Relaxed structures from a DFT study of one Cu atom on free-standing monolayer 1H-MoS2 with three empty S columns about one ring

They can include metastable forms and reference structures, such as a clean host or a free molecule. Learned potentials proposed many of the starting structures, and made any amorphous part.

A slab (CuMo27S48, net moment 1 μB), relaxed in r2SCAN+rVV10:
76
Lattice="14.2758 8.2421 0 -14.2758 8.2421 0 0 0 17" pbc="T T F"
S 0.031 3.399 6.802
S -3.117 3.554 6.845
S 3.138 3.578 6.837
S 6.355 3.674 6.84
S -4.778 6.389 6.848
S 1.584 6.357 6.841
S 4.771 6.414 6.839
S -11.434 6.602 6.812
S -3.168 9.148 6.839
S -0.003 9.146 6.84
S -9.654 9.183 6.841
S -6.374 9.164 6.841
S 3.154 9.182 6.841
S 6.355 9.188 6.848
S 9.642 9.169 6.846
S -4.712 11.936 6.841
S -1.527 11.98 6.837
S 1.498 12.012 6.84
S -2.926 14.761 6.801
S -6.364 3.676 6.854
S -1.578 6.327 6.851
S 8.01 6.448 6.851
S -8.041 6.454 6.858
S 4.668 11.98 6.857
Mo 0.197 1.703 8.39
Mo -3.027 1.752 8.391
Mo 3.018 1.783 8.388
Mo -1.545 4.445 8.391
Mo -4.745 4.548 8.395
Mo 1.57 4.487 8.386
Mo -7.99 4.615 8.395
Mo 4.754 4.568 8.386
Mo 7.967 4.6 8.386
Mo -6.392 7.331 8.393
Mo -3.172 7.295 8.391
Mo 0.001 7.287 8.386
Mo 3.168 7.322 8.387
Mo 6.374 7.344 8.391
Mo -9.689 7.39 8.394
Mo 9.657 7.361 8.39
Mo -12.905 7.451 8.397
Mo -7.975 10.084 8.389
Mo -4.756 10.082 8.388
Mo -1.577 10.086 8.386
Mo 1.557 10.108 8.389
Mo 4.733 10.115 8.393
Mo 7.966 10.081 8.395
Mo -3.099 12.883 8.386
Mo 3.033 12.94 8.394
Mo -0.032 12.98 8.388
Mo -1.368 15.459 8.387
S -3.113 3.555 9.935
S 3.139 3.582 9.932
S -6.366 3.677 9.937
S 6.355 3.676 9.934
S -1.575 6.329 9.928
S -4.777 6.393 9.938
S 1.584 6.357 9.93
S 4.769 6.411 9.936
S 8.01 6.445 9.927
S -8.04 6.457 9.931
S -0.005 9.145 9.934
S -9.654 9.188 9.939
S -6.373 9.169 9.938
S -3.166 9.152 9.937
S 3.151 9.179 9.938
S 6.352 9.185 9.938
S 9.643 9.163 9.934
S -4.711 11.936 9.93
S -1.53 11.977 9.932
S 1.494 12.01 9.939
S 4.666 11.979 9.931
S 0.05 3.404 9.974
S -11.433 6.601 9.983
S -2.918 14.743 9.972
Cu 12.988 8.977 10.199

A slab (CuMo27S48, net moment 1 μB), relaxed in r2SCAN+rVV10:
76
Lattice="14.2758 8.2421 0 -14.2758 8.2421 0 0 0 17" pbc="T T F"
S -0.001 3.286 6.812
S -3.126 3.538 6.84
S 3.124 3.537 6.84
S -6.359 3.671 6.84
S 6.357 3.671 6.839
S -7.98 6.44 6.841
S -4.749 6.387 6.84
S 4.747 6.387 6.841
S 7.979 6.44 6.841
S -11.318 6.573 6.801
S 11.317 6.574 6.801
S -9.611 9.176 6.837
S -6.338 9.171 6.839
S -3.143 9.156 6.847
S 3.142 9.156 6.848
S 6.336 9.171 6.839
S 9.609 9.176 6.836
S -1.517 12.013 6.845
S 1.516 12.013 6.845
S -1.569 6.299 6.857
S 1.567 6.299 6.857
S -0.001 9.14 6.853
S -4.689 11.959 6.851
S 4.688 11.959 6.851
Mo -0.003 1.588 8.396
Mo -1.555 4.403 8.394
Mo 1.553 4.403 8.394
Mo -4.745 4.541 8.388
Mo 4.744 4.54 8.388
Mo -7.966 4.604 8.386
Mo 7.965 4.604 8.385
Mo -6.353 7.329 8.387
Mo -3.152 7.288 8.392
Mo -0.001 7.262 8.395
Mo 3.15 7.288 8.393
Mo 6.352 7.329 8.387
Mo -9.607 7.363 8.386
Mo 9.605 7.363 8.386
Mo -12.704 7.568 8.387
Mo 12.703 7.57 8.387
Mo -11.225 9.97 8.387
Mo 11.223 9.97 8.388
Mo -7.945 10.08 8.385
Mo -4.731 10.095 8.39
Mo -1.565 10.105 8.395
Mo 1.563 10.105 8.395
Mo 4.73 10.094 8.391
Mo 7.944 10.08 8.386
Mo -3.076 12.929 8.39
Mo 3.075 12.928 8.39
Mo -0.001 12.993 8.39
S -3.129 3.535 9.938
S 3.128 3.535 9.938
S 6.359 3.67 9.933
S -1.571 6.298 9.931
S 1.569 6.298 9.931
S -7.98 6.44 9.93
S -4.753 6.386 9.938
S 4.752 6.385 9.938
S 7.979 6.44 9.93
S -0.001 9.138 9.937
S -9.607 9.175 9.931
S -6.342 9.171 9.936
S -3.147 9.156 9.938
S 3.146 9.156 9.938
S 6.34 9.171 9.936
S 9.605 9.175 9.931
S 7.915 11.912 9.933
S -4.692 11.961 9.927
S -1.521 12.016 9.934
S 1.52 12.016 9.934
S 4.691 11.961 9.927
S -0.001 3.287 9.983
S -11.306 6.589 9.972
S 11.305 6.59 9.972
Cu -0.001 15.011 10.199

A slab (CuMo27S48, net moment 1 μB), relaxed in r2SCAN+rVV10:
76
Lattice="14.2758 8.2421 0 -14.2758 8.2421 0 0 0 17" pbc="T T F"
S 0.073 3.368 6.846
S -2.912 14.718 6.841
S -3.131 3.568 6.907
S 3.166 3.6 6.896
S -6.374 3.678 6.92
S -1.568 6.305 6.916
S -4.781 6.389 6.914
S 1.595 6.357 6.905
S 4.783 6.419 6.904
S 8.02 6.443 6.913
S -8.045 6.457 6.93
S -11.433 6.618 6.889
S -3.164 9.129 6.906
S 0 9.134 6.908
S -9.641 9.192 6.911
S -6.37 9.158 6.911
S 3.151 9.182 6.908
S 6.345 9.188 6.912
S 9.61 9.163 6.902
S -7.909 11.916 6.909
S -4.718 11.913 6.904
S -1.543 11.95 6.893
S 1.481 12.016 6.915
S 4.656 11.985 6.927
Mo 0.326 1.649 8.41
Mo -1.533 4.417 8.449
Mo 1.588 4.49 8.444
Mo 9.668 7.356 8.448
Mo 11.185 10.011 8.447
Mo -3.113 12.855 8.445
Mo -1.326 15.378 8.401
Mo 3.044 1.821 8.459
Mo -7.998 4.616 8.463
Mo -4.749 4.551 8.458
Mo 4.774 4.579 8.455
Mo -6.391 7.328 8.463
Mo -3.166 7.278 8.457
Mo 0.009 7.274 8.453
Mo 3.176 7.321 8.455
Mo 6.383 7.345 8.455
Mo -9.688 7.4 8.468
Mo -12.895 7.566 8.456
Mo -7.963 10.085 8.461
Mo -4.751 10.067 8.458
Mo -1.578 10.064 8.455
Mo 1.553 10.104 8.458
Mo 4.726 10.116 8.46
Mo 7.955 10.076 8.456
Mo -6.299 12.837 8.454
Mo 3.021 12.944 8.463
Mo -0.09 12.975 8.454
S 0.078 3.349 10.016
S -3.116 3.559 9.994
S 3.158 3.609 10.009
S 6.369 3.68 10.005
S -1.564 6.299 9.989
S 1.592 6.349 9.998
S -4.775 6.387 10.006
S 4.783 6.419 10.006
S 8.028 6.445 9.99
S -8.042 6.457 10
S -11.434 6.612 10.032
S -3.161 9.13 10.007
S -0.002 9.131 10.002
S -9.641 9.198 10.015
S -6.366 9.163 10.011
S 3.148 9.178 10.007
S 6.348 9.186 10.003
S 9.625 9.154 9.998
S -4.711 11.923 10.002
S 7.907 11.917 10.001
S -1.551 11.955 10.009
S 1.474 12.013 10.001
S 4.654 11.981 9.997
S -2.891 14.731 10.018
Cu 13.037 8.952 10.159

A slab (Mo27S48), relaxed in r2SCAN+rVV10:
75
Lattice="14.2758 8.2421 0 -14.2758 8.2421 0 0 0 17" pbc="T T F"
S 0.035 3.385 6.917
S -11.405 6.586 6.907
S -2.911 14.764 6.917
S -3.137 3.556 6.963
S 3.137 3.578 6.954
S -6.375 3.682 6.956
S 6.358 3.68 6.954
S -1.579 6.321 6.961
S -4.78 6.397 6.952
S 1.582 6.352 6.955
S 4.77 6.412 6.951
S -8.034 6.457 6.962
S 8.014 6.452 6.961
S -3.167 9.15 6.951
S -0.007 9.14 6.954
S -9.647 9.188 6.952
S -6.37 9.171 6.951
S 3.15 9.176 6.951
S 6.347 9.185 6.952
S 9.629 9.183 6.963
S -4.708 11.941 6.955
S -1.528 11.98 6.953
S 1.496 12.005 6.952
S 4.668 11.974 6.962
Mo 0.187 1.709 8.501
Mo -3.042 1.758 8.5
Mo 3.024 1.78 8.5
Mo -1.553 4.441 8.5
Mo 1.568 4.483 8.5
Mo -7.993 4.617 8.5
Mo -4.76 4.558 8.5
Mo 4.755 4.568 8.5
Mo 7.97 4.605 8.5
Mo -6.39 7.336 8.5
Mo -3.173 7.294 8.5
Mo -0.001 7.282 8.5
Mo 3.166 7.318 8.5
Mo 6.375 7.345 8.5
Mo -12.855 7.422 8.5
Mo -9.676 7.389 8.5
Mo 9.655 7.369 8.5
Mo -7.971 10.089 8.5
Mo -4.754 10.086 8.5
Mo -1.577 10.085 8.5
Mo 1.555 10.103 8.5
Mo 4.73 10.111 8.5
Mo 7.95 10.088 8.5
Mo -3.097 12.888 8.5
Mo 3.04 12.93 8.5
Mo -0.028 12.977 8.5
Mo -1.382 15.469 8.501
S -3.137 3.556 10.037
S 3.137 3.578 10.046
S -6.375 3.682 10.044
S 6.358 3.68 10.046
S -1.579 6.321 10.039
S -4.78 6.397 10.048
S 1.583 6.352 10.045
S 4.77 6.412 10.049
S -8.034 6.457 10.038
S 8.014 6.452 10.039
S -0.007 9.14 10.046
S -9.647 9.188 10.048
S -6.37 9.171 10.049
S -3.167 9.15 10.049
S 3.15 9.176 10.049
S 6.347 9.185 10.048
S 9.629 9.183 10.037
S -4.708 11.941 10.044
S -1.528 11.98 10.047
S 1.496 12.005 10.048
S 4.668 11.974 10.038
S 0.035 3.386 10.084
S -11.405 6.586 10.093
S -2.912 14.763 10.084
